Monoclinic Bi4SnS4 from first principles

This crystal was derived from Y4SnTe4 (C2/m; itself a constructed crystal) by replacing Y by Bi, then replacing Te by S.

We optimised the atoms and lattice with plane-wave r2SCAN in VASP, keeping the symmetry. For comparison we relaxed it with PBEsol (VASP) and the machine-learned potential PET-OMat-S.

Computing times, on virtual CPUs of a shared Intel Xeon server
Method | k-points | One run
r2SCAN (VASP) | 6×6×6 | not given
r2SCAN (GPAW) | 6×6×6 | 14 min on 8 CPUs
PBEsol (VASP) | 6×6×6 | not given
HSE06 (VASP) | 3×3×3 | not given
PET-OMat-S | n/a | under 1 s on 1 CPU
One run is the wall time to compute the 9-atom cell from scratch, at fixed geometry with those k-points, plus any analysis of its bands, orbitals and charges, which differs between methods.

A machine-learned potential finds that this structure, once disturbed, distorts and gains at least 21 meV per atom. Spin-orbit coupling is left out of the properties listed below, though the crystal holds Bi. The formation energy's elemental references include the S8 molecule.

The crystal is monoclinic (C2/m). Its primitive cell in POSCAR format:
Bi4SnS4
1.0
0 -4.1746 0
-3.678 2.0873 -6.1392
7.0194 2.0873 -6.0799
Bi Sn S
4 1 4
Direct
0.7953 0.8941 0.6965
0.2047 0.1059 0.3035
0.6026 0.3024 0.9028
0.3974 0.6976 0.0972
0 0 0
0.7815 0.3882 0.1748
0.2185 0.6118 0.8252
0.6171 0.8591 0.3751
0.3829 0.1409 0.6249

Method | Band gap (eV) | Formation energy (eV/atom) | Volume per atom (Å³) | Bulk modulus (GPa)
r2SCAN | 0.13 | −0.199 | 30.36 | n/a
PBEsol | 0.05 | −0.209 | 29.26 | n/a
PET-OMat-S | n/a | −0.150 | 31.06 | 28

The r2SCAN gap is so narrow that the bands may be crossed or inverted.

At 0 K, PET-OMat-S finds it unstable, with imaginary vibration at the zone centre (down to 48i cm⁻¹).